Relaxed structures: amorphous W50B38Co12

A learned potential made each cell by melting and quenching, and DFT then relaxed it at 0 K.

A cell of the glass, with its volume free (38 B, 12 Co and 50 W atoms), relaxed in r2SCAN:
100
Lattice="10.4635 0 0 0 10.4635 0 0 0 10.4635" pbc="T T T"
B 1.817 7.605 0.001
W 8.721 9.682 0.194
B 3.522 7.758 0.374
W 7.478 6.693 0.483
B 4.364 9.286 0.529
B 7.349 1.725 0.694
B 5.432 2.018 0.702
W 1.431 1.986 0.757
W 1.042 4.591 0.768
Co 3.526 0.632 0.925
W 10.301 7.111 1.046
W 5.748 4.461 1.108
B 3.454 4.866 1.061
W 1.342 9.57 1.126
B 10.154 0.602 1.426
W 8.549 4.539 1.435
W 6.15 10.417 1.518
W 5.273 7.463 1.716
B 7.348 8.472 1.869
B 6.384 2.301 2.108
W 2.376 7.004 2.125
B 10.199 3.191 2.226
W 3.785 2.797 2.325
B 2.45 4.774 2.595
W 8.531 1.603 2.707
B 1.472 3.248 2.71
W 9.173 9.439 2.791
W 3.762 9.609 2.925
Co 4.332 5.351 3.047
W 1.412 0.887 3.152
W 8.315 6.68 3.213
W 0.289 5.266 3.333
B 8.882 3.841 3.538
W 6.668 4.075 3.621
B 4.102 7.348 3.695
Co 0.483 7.895 3.739
W 6.291 8.736 3.932
W 5.964 1.159 3.972
B 5.727 6.468 3.969
B 2.502 8.135 4.14
B 4.658 2.963 4.37
B 7.949 0.05 4.485
W 0.077 2.797 4.55
Co 3.485 1.325 4.564
Co 2.498 6.197 4.592
W 2.591 3.762 4.677
B 4.64 10.072 4.887
B 9.923 6.549 5.055
Co 2.288 9.824 5.073
W 10.352 0.157 5.158
Co 8.809 4.756 5.328
B 6.021 2.908 5.379
W 8.72 8.457 5.351
W 8.128 2.125 5.56
W 4.837 4.91 5.621
W 7.014 6.452 5.798
W 4.308 7.927 5.929
B 3.906 2.535 6.181
B 7.021 4.109 6.179
W 1.205 7.894 6.227
W 0.677 4.893 6.397
W 6.393 10.165 6.356
B 8.581 10.458 6.449
B 2.632 6.083 6.507
W 1.7 1.935 6.561
B 10.121 2.847 6.758
W 3.779 0.145 6.858
B 10.026 9.29 7.028
B 1.246 10.066 7.074
W 9.452 6.89 7.339
B 6.413 8.178 7.419
B 7.724 1.123 7.53
W 5.802 2.329 7.477
B 5.456 6.555 7.475
W 3.272 4.246 7.641
B 3.724 6.634 7.71
B 5.076 9.161 7.852
W 9.894 0.939 8.047
B 3.586 2.042 7.958
W 8.435 3.542 8.014
Co 6.058 4.686 7.953
Co 8.243 9.124 8.05
Co 7.261 6.685 8.46
W 1.591 6.269 8.634
W 0.975 3.386 8.769
W 3.197 8.563 8.867
W 2.099 0.696 9.065
W 0.38 8.819 9.061
W 4.845 0.517 9.344
Co 7.311 0.705 9.372
W 9.463 5.393 9.489
B 8.884 7.706 9.497
B 7.178 4.889 9.668
W 4.607 6.037 9.651
W 6.205 8.661 9.667
Co 6.626 2.992 9.775
B 2.701 4.848 9.799
W 3.83 3.009 9.983
B 0.111 0.413 10.169
W 9.334 2.455 10.425

A cell of the glass, with its volume free (38 B, 12 Co and 50 W atoms), relaxed in r2SCAN:
100
Lattice="10.4751 0 0 0 10.4751 0 0 0 10.4751" pbc="T T T"
B 6.619 1.052 0.286
B 1.212 3.831 0.305
W 3.019 2.37 0.476
B 6.092 6.643 0.698
B 9.121 8.502 0.745
W 0.278 1.62 0.762
B 2.111 7.728 0.791
W 8.511 6.279 0.938
W 6.928 9.005 1.026
W 7.717 3.005 1.063
B 6.645 5.065 1.237
W 4.744 0.196 1.25
W 2.682 5.277 1.644
W 4.219 7.78 1.746
W 2.059 9.801 1.71
B 7.448 0.742 1.799
W 10.113 4.45 1.895
B 5.062 5.502 1.963
W 0.322 7.467 2.273
W 9.572 10.116 2.276
B 8.61 8.053 2.418
B 3.275 1.287 2.595
W 4.491 3.272 2.571
W 1.668 3.034 2.726
B 9.998 2.07 2.868
W 6.647 6.996 2.93
B 5.587 9.266 2.892
W 7.135 4.307 3.266
Co 1.191 0.849 3.477
Co 8.144 1.64 3.476
W 5.683 1.107 3.594
B 0.856 9.363 3.635
W 3.594 9.851 3.833
W 9.036 6.16 3.93
W 7.523 9.564 3.926
W 4.206 5.8 4.105
W 2.319 7.636 4.077
Co 9.437 3.592 4.249
W 1.21 5.12 4.156
B 3.203 3.926 4.278
Co 5.251 8.165 4.638
W 3.107 1.872 4.811
B 7.46 2.852 4.851
Co 10.227 8.255 4.885
W 9.766 0.289 5.068
B 7.637 7.694 5.062
W 5.379 3.473 5.24
B 5.401 10.111 5.356
B 8.882 2.208 5.59
W 6.457 5.945 5.581
B 0.304 6.454 5.625
B 5.008 1.358 5.682
B 9.989 4.913 5.727
W 1.776 10.031 5.747
W 0.711 2.563 5.783
B 2.24 6.162 5.794
B 8.536 8.988 5.816
B 4.002 9.024 6.054
W 7.068 1 6.239
W 2.837 4.141 6.545
W 8.117 4.028 6.677
W 8.872 6.825 6.84
W 4.122 6.912 6.785
Co 1.198 7.675 6.832
W 6.453 8.706 6.831
B 2.486 1.557 7.008
Co 4.185 0.308 7.086
B 5.404 2.293 7.14
B 0.754 0.862 7.271
B 2.096 6.03 7.538
W 9.915 9.456 7.539
W 5.311 4.567 7.716
Co 0.302 4.851 7.681
B 6.479 6.633 7.734
W 9.263 1.738 7.77
B 3.924 8.923 7.919
B 7.803 10.297 8.056
Co 2.07 10.119 8.253
Co 3.979 2.466 8.507
B 10.392 7.444 8.575
W 1.375 2.554 8.684
Co 2.423 7.566 8.826
W 6.865 2.43 8.883
B 9.36 6.023 9.045
B 0.322 0.555 9.095
W 5.806 10.183 9.084
W 2.825 4.84 9.24
W 8.06 8.099 9.158
W 7.193 5.298 9.426
W 5.136 7.46 9.361
B 3.647 0.701 9.507
W 9.466 3.752 9.69
W 8.654 0.311 10.091
B 1.937 0.507 10.103
B 5.077 1.765 10.137
Co 3.39 9.268 10.091
W 0.503 9.036 10.15
W 0.727 6.138 10.304
W 5.037 4.083 10.452
B 3.254 6.706 10.453

A cell of the glass, with its volume free (38 B, 12 Co and 50 W atoms), relaxed in r2SCAN:
100
Lattice="10.4909 0 0 0 10.4909 0 0 0 10.4909" pbc="T T T"
B 9.918 3.638 0.002
W 9.536 8.719 0.038
W 3.568 8.322 0.141
B 2.499 6.479 0.321
W 1.296 4.804 0.799
Co 8.061 3.053 0.894
W 9.827 1.013 1.017
B 1.74 1.167 0.979
W 5.723 4.713 1.02
B 5.198 7.103 1.225
W 7.405 7.168 1.235
B 0.861 2.665 1.28
W 3.207 2.939 1.315
Co 9.672 6.072 1.302
W 5.888 9.451 1.434
W 5.751 1.918 1.545
B 8.036 5 1.667
W 1.267 8.013 1.654
B 7.686 0.468 2.045
W 3.486 5.889 2.143
W 3.066 10.253 2.1
B 9.458 7.807 2.191
B 10.037 9.47 2.196
B 4.166 8.162 2.299
B 8.154 2.07 2.628
W 9.818 3.589 2.639
B 1.085 9.899 3.082
B 2.403 4.198 3.166
B 4.225 1.346 3.287
W 1.585 1.779 3.274
W 0.795 5.897 3.258
W 7.793 9.019 3.289
W 7.089 3.964 3.356
Co 8.589 6.27 3.424
W 5.684 6.866 3.492
W 9.569 0.653 3.7
W 4.573 3.568 3.766
W 6.548 1.157 3.935
W 2.704 7.96 4.006
W 4.777 9.652 4.005
B 0.928 3.92 4.091
W 10.315 8.432 4.278
B 8.479 2.545 4.469
B 7.145 5.694 4.636
Co 2.03 10.219 4.928
B 9.91 6.383 4.967
Co 2.448 3.332 5.113
W 3.225 5.656 5.13
Co 0.046 2.652 5.301
B 1.194 6.86 5.28
B 8.683 9.697 5.434
W 7.649 7.635 5.456
W 4.006 1.44 5.557
W 8.771 4.563 5.582
B 1.643 1.581 5.826
Co 0.774 4.989 5.796
Co 5.678 5.169 5.773
W 4.836 7.688 6.126
B 3.83 9.753 6.084
W 6.639 2.758 6.177
B 4.401 3.661 6.249
W 6.391 10.143 6.175
W 8.784 1.2 6.31
Co 0.054 9.777 6.48
W 2.282 8.19 6.775
W 10.167 7.215 6.947
B 0.401 1.904 7.235
B 1.67 5.833 7.382
B 6.472 8.189 7.377
W 2.411 3.615 7.475
W 2.258 0.448 7.622
B 7.923 4.142 7.572
W 7.589 6.284 7.588
Co 3.722 5.92 7.669
B 7.162 0.823 7.911
W 4.991 1.757 8.046
W 8.265 9.114 8.008
W 10.295 4.522 8.105
B 0.779 9.104 8.304
W 5.605 4.323 8.367
B 3.79 7.787 8.417
W 5.398 9.633 8.706
W 9.986 0.385 8.761
B 2.662 9.074 8.806
W 8.566 2.502 8.9
B 9.426 6.737 9.014
B 3.316 2.918 9.345
W 1.163 7.046 9.301
W 5.672 6.982 9.403
W 1.14 2.28 9.56
B 7.931 7.35 9.58
W 7.971 5.045 9.854
Co 3.623 4.917 9.971
B 10.163 5.489 10.029
B 6.561 2.965 10.061
B 7.149 8.8 10.106
W 7.275 0.598 10.202
W 3.731 0.751 10.165
B 4.829 2.997 10.169
Co 1.458 9.985 10.194

A cell of the glass, with its volume free (38 B, 12 Co and 50 W atoms), relaxed in r2SCAN:
100
Lattice="10.5023 0 0 0 10.5023 0 0 0 10.5023" pbc="T T T"
B 7.277 6.27 0.076
W 0.311 1.517 0.275
W 5.824 8.14 0.274
Co 4.249 10.228 0.424
W 1.384 7.631 0.477
W 5.697 1.813 0.637
B 3.603 7.003 0.579
B 2.72 1.357 0.771
B 7.87 9.379 0.839
W 9.415 5.584 0.968
W 3.697 3.47 1.218
Co 1.067 4.19 1.221
W 5.321 5.879 1.416
B 8.937 1.03 1.5
W 9.952 9.493 1.708
Co 1.883 10.222 1.755
B 7.463 1.707 2.077
W 7.875 7.504 2.074
B 10.138 7.376 2.202
W 3.721 8.467 2.24
W 6.205 10.01 2.159
W 9.428 3.201 2.269
Co 3.951 0.916 2.433
W 2.741 5.874 2.408
B 0.586 5.995 2.4
B 10.344 1.033 2.541
W 6.503 3.697 2.561
W 1.702 2.195 2.835
B 8.205 5.235 2.776
B 5.8 7.806 2.754
B 4.498 4.719 3.107
B 4.447 2.77 3.182
Co 8.493 0.489 3.501
B 3.005 3.857 3.635
B 9.402 8.562 3.643
B 7.876 2.376 3.869
Co 0.797 4.514 3.88
W 1.173 7.696 3.919
W 5.934 1.313 3.971
Co 9.392 6.519 3.989
Co 0.38 10.191 4.02
W 6.552 6.014 4.08
B 4.918 8.103 4.235
B 3.375 7.332 4.294
W 3.153 9.887 4.321
W 7.243 8.714 4.465
B 1.71 1.126 4.74
W 10.132 2.03 4.749
Co 3.558 1.911 4.777
W 8.7 4.259 4.76
B 6.676 3.339 4.852
Co 4.806 4.089 4.939
W 2.715 5.462 5.251
B 9.241 0.112 5.748
B 4.727 9.002 5.806
W 9.899 8.46 5.909
Co 5.241 0.485 6.069
B 5.167 2.525 6.149
W 1.63 2.919 6.143
W 4.993 6.726 6.129
W 7.842 1.864 6.197
W 7.98 6.634 6.291
W 0.17 5.761 6.422
W 2.527 7.988 6.528
B 3.453 10.048 6.496
W 1.206 10.457 6.479
W 6.471 4.497 6.847
B 8.661 4.334 6.917
W 7.172 9.699 6.897
B 2.516 5.977 7.433
W 3.404 1.454 7.562
W 3.905 4.184 7.672
B 1.602 4.513 7.653
B 8.674 8.457 7.846
W 10.121 3.079 8
B 9.472 6.907 7.975
B 1.101 1.459 8.073
B 7.815 3.165 8.115
W 9.524 0.214 8.236
W 6.038 1.899 8.185
W 4.644 9.396 8.234
W 0.555 8.386 8.305
W 6.762 7.266 8.495
W 4.14 6.758 8.844
B 2.647 8.373 8.794
W 8.498 5.14 8.983
W 0.63 5.669 9.281
B 4.426 0.878 9.444
W 1.985 3.072 9.441
B 4.282 2.716 9.472
W 2.127 10.413 9.48
W 5.946 4.358 9.734
W 6.795 10.321 9.68
W 8.949 7.924 10.014
B 0.059 9.715 10.1
W 8.182 2.398 10.272
B 10.155 3.746 10.255
Co 2.888 5.324 10.319
B 3.495 8.551 10.27
B 8.914 0.061 10.44

A cell of the glass, with its volume free (38 B, 12 Co and 50 W atoms), relaxed in r2SCAN:
100
Lattice="10.5025 0 0 0 10.5025 0 0 0 10.5025" pbc="T T T"
Co 7.672 2.143 0.002
Co 2.96 6.426 0.239
W 5.181 5.186 0.328
B 7.239 4.382 0.626
B 2.65 2.35 0.828
Co 0.877 3.575 0.871
W 9.928 1.345 1.123
B 6.71 6.99 1.061
B 3.01 8.289 1.061
W 8.869 6.255 1.165
B 7.7 0.563 1.293
B 1.711 5.311 1.328
B 4.273 9.433 1.401
W 1.667 10.135 1.524
W 0.951 7.376 1.6
W 9.302 9.208 1.7
W 6.104 2.532 1.921
W 3.429 4.085 2.101
W 4.725 7.165 2.132
W 8.705 3.572 2.208
W 3.962 1.015 2.271
W 6.196 9.791 2.443
W 1.458 2.155 2.726
W 6.507 5.161 2.699
B 9.808 7.084 3.137
W 7.579 7.578 3.22
B 0.696 8.924 3.183
Co 8.017 1.174 3.281
W 0.53 5.082 3.27
B 8.771 5.558 3.366
Co 2.806 6.264 3.534
W 3.041 8.797 3.459
Co 10.396 0.163 3.563
B 9.867 2.139 3.559
B 8.459 9.675 3.676
B 6.953 3.046 3.85
B 3.472 2.656 3.917
B 1.021 7.336 3.917
B 4.631 10.169 4.071
W 4.684 4.461 4.731
B 2.356 4.827 4.732
W 5.281 7.154 4.687
W 2.606 0.742 4.826
W 5.519 1.542 4.75
W 8.86 3.69 4.912
W 6.761 9.591 5.045
W 0.975 2.997 5.18
W 9.47 6.465 5.332
W 8.975 0.468 5.538
B 6.707 3.387 5.548
W 0.834 9.051 5.488
B 7.415 7.481 5.554
B 0.936 5.325 5.675
B 3.386 2.661 5.776
B 0.673 0.783 5.92
W 2.98 6.998 5.961
W 4.135 9.487 6.133
W 7.16 5.428 6.521
B 3.918 1.21 6.721
B 4.862 5.699 6.682
B 10.15 1.889 6.852
W 2.722 4.616 7.006
W 8.595 8.617 7.147
W 5.176 2.965 7.165
W 5.826 7.82 7.253
B 2.185 8.747 7.314
W 6.602 0.243 7.433
W 7.956 2.693 7.398
W 10.227 4.282 7.363
W 0.675 7.018 7.387
W 1.802 2.128 7.624
B 8.813 0.593 7.695
W 0.354 10.108 7.947
B 9.151 6.283 7.996
Co 2.917 10.494 8.055
B 3.744 8.397 8.171
B 8.191 4.806 8.262
B 4.674 1.018 8.434
B 4.932 9.678 8.497
Co 4.251 6.283 8.553
B 4.71 4.403 8.708
B 2.36 6.291 8.703
B 6.337 1.892 8.896
Co 9.909 1.874 8.886
B 6.855 8.955 8.98
Co 6.587 3.931 9.179
B 0.652 3.339 9.332
W 7.291 6.519 9.386
W 1.883 8.546 9.602
W 2.685 4.167 9.719
W 9.622 8.009 9.664
W 8.519 10.357 9.706
W 0.552 5.806 9.834
Co 1.539 1.422 9.996
W 9.118 4.002 10.035
W 4.542 2.445 10.2
W 5.004 8.071 10.154
B 0.249 10.094 10.277
Co 3.515 10.44 10.336
W 5.947 0.143 10.4

A cell of the glass, with its volume free (38 B, 12 Co and 50 W atoms), relaxed in r2SCAN:
100
Lattice="10.4944 0 0 0 10.4944 0 0 0 10.4944" pbc="T T T"
B 4.269 4.187 0.086
W 6.826 0.04 0.224
W 7.601 6.25 0.205
W 9.855 0.684 0.271
Co 0.443 7.344 0.388
W 2.068 3.237 0.45
W 5.283 7.948 0.528
B 2.827 1.126 0.571
B 10.316 2.811 0.734
W 8.434 8.6 0.742
W 5.032 2.24 0.966
W 3.118 5.75 1.249
W 7.909 2.553 1.604
W 5.595 5.174 1.732
B 9.484 6.078 1.658
W 4.225 10.262 1.805
B 1.902 0.071 1.861
W 2.544 8.238 1.934
B 6.89 7.226 2.052
Co 10.201 4.128 2.177
Co 0.26 9.364 2.182
B 3.919 3.695 2.291
Co 0.758 6.388 2.44
B 6.316 1.043 2.452
Co 2.864 1.814 2.509
W 8.601 0.189 2.657
W 0.363 1.642 2.692
W 7.885 5.028 2.891
B 4.245 6.955 2.875
W 6.448 9.269 2.905
W 8.921 7.747 3.205
W 1.902 4.186 3.259
Co 5.942 3.059 3.409
B 2.513 6.448 3.492
B 4.4 8.91 3.798
B 3.908 2.861 3.918
Co 8.816 2.899 3.899
W 6.308 6.803 4.143
W 2.235 10.047 4.094
W 4.658 0.756 4.26
B 0.217 3.22 4.285
W 4.197 5.042 4.277
W 10.029 5.343 4.435
W 0.807 7.817 4.47
B 8.009 9.388 4.624
W 7.252 1.04 4.726
B 6.448 4.49 4.824
W 2.11 2.057 5.027
Co 3.693 7.439 4.974
W 10.109 10.478 5.033
B 2.068 5.933 5.182
B 7.827 5.419 5.303
B 9.847 2.37 5.554
B 3.836 9.395 5.558
W 5.98 8.997 5.721
W 8.574 7.473 5.839
W 5.009 3.066 6.005
B 1.5 0.348 6.209
B 5.523 0.747 6.217
W 0.812 3.991 6.426
B 8.797 1.381 6.454
W 7.878 3.433 6.463
B 9.294 5.393 6.499
W 5.709 6.158 6.605
Co 0.574 6.531 6.63
B 10.31 8.622 6.618
B 0.512 1.685 6.72
W 1.999 8.686 6.691
B 7.014 1.372 6.826
B 2.883 3.122 6.873
W 8.338 9.791 6.989
W 3.464 0.765 7.128
W 3.137 5.363 7.143
B 5.9 4.264 7.832
W 4.393 8.305 7.767
B 6.222 2.556 7.962
B 9.977 4.768 8.017
Co 5.997 10.477 7.968
W 7.82 5.645 8.163
W 0.409 10.418 8.183
B 8.759 3.596 8.647
W 9.786 7.543 8.584
W 6.933 8.169 8.639
B 2.512 9.57 8.627
W 8.158 1.408 8.694
W 4.064 2.912 8.769
W 0.4 2.671 8.872
Co 1.158 5.519 8.916
W 5.056 5.903 9.319
B 8.787 9.704 9.263
B 2.209 1.224 9.412
B 5.842 1.598 9.376
B 3.015 4.952 9.522
W 2.617 7.444 9.582
W 4.239 10.449 9.681
W 6.779 3.71 9.883
B 10.338 9.105 10.068
B 8.967 2.774 10.165
W 9.764 4.875 10.283
Co 1.724 9.833 10.492
